Relaxed structures: Cs2SCl2Br4

In Cs2SCl2Br4, every Cl atom was replaced by H, F or I. Each began in the structure of Cs2SCl2Br4, and the atoms and the lattice relaxed within its symmetry.

Cs2SCl2Br4 (I4/mmm), relaxed in SCAN (GPAW):
{"group": "I4/mmm", "cell": {"a": 7.394, "c": 10.725}, "sites": [["Br", "8h", 0.2411, 0.2411, 0], ["Cl", "4e", 0, 0, 0.2192], ["Cs", "4d", 0, 0.5, 0.25], ["S", "2a", 0, 0, 0]]}

Cs2SH2Br4 (I4/mmm), relaxed in PBEsol (GPAW):
{"group": "I4/mmm", "cell": {"a": 7.356, "c": 10.336}, "sites": [["Br", "8h", 0.2364, 0.2364, 0], ["Cs", "4d", 0, 0.5, 0.25], ["H", "4e", 0, 0, 0.1597], ["S", "2a", 0, 0, 0]]}

Cs2SH2Br4 (I4/mmm), relaxed in r2SCAN (VASP):
{"group": "I4/mmm", "cell": {"a": 7.491, "c": 10.477}, "sites": [["Br", "8h", 0.234, 0.234, 0], ["Cs", "4d", 0, 0.5, 0.25], ["H", "4e", 0, 0, 0.1573], ["S", "2a", 0, 0, 0]]}

Cs2SF2Br4 (I4/mmm), unstable to distortion according to a learned potential, relaxed in PBEsol (GPAW) (doubtful: two programs disagree under PBEsol):
{"group": "I4/mmm", "cell": {"a": 7.314, "c": 10.413}, "sites": [["Br", "8h", 0.2435, 0.2435, 0], ["Cs", "4d", 0, 0.5, 0.25], ["F", "4e", 0, 0, 0.1726], ["S", "2a", 0, 0, 0]]}

Cs2SF2Br4 (I4/mmm), unstable to distortion according to a learned potential, relaxed in r2SCAN (VASP) (doubtful: two programs disagree under PBEsol):
{"group": "I4/mmm", "cell": {"a": 7.428, "c": 10.547}, "sites": [["Br", "8h", 0.2416, 0.2416, 0], ["Cs", "4d", 0, 0.5, 0.25], ["F", "4e", 0, 0, 0.1702], ["S", "2a", 0, 0, 0]]}

Cs2SI2Br4 (I4/mmm), relaxed in PBEsol (GPAW):
{"group": "I4/mmm", "cell": {"a": 7.914, "c": 10.015}, "sites": [["Br", "8h", 0.2237, 0.2237, 0], ["Cs", "4d", 0, 0.5, 0.25], ["I", "4e", 0, 0, 0.2716], ["S", "2a", 0, 0, 0]]}

Cs2SI2Br4 (I4/mmm), relaxed in r2SCAN (VASP):
{"group": "I4/mmm", "cell": {"a": 8.023, "c": 10.462}, "sites": [["Br", "8h", 0.2223, 0.2223, 0], ["Cs", "4d", 0, 0.5, 0.25], ["I", "4e", 0, 0, 0.2626], ["S", "2a", 0, 0, 0]]}

Cs2SI2Br4 (I4/mmm), relaxed in SCAN (GPAW):
{"group": "I4/mmm", "cell": {"a": 7.995, "c": 10.333}, "sites": [["Br", "8h", 0.2239, 0.2239, 0], ["Cs", "4d", 0, 0.5, 0.25], ["I", "4e", 0, 0, 0.2661], ["S", "2a", 0, 0, 0]]}
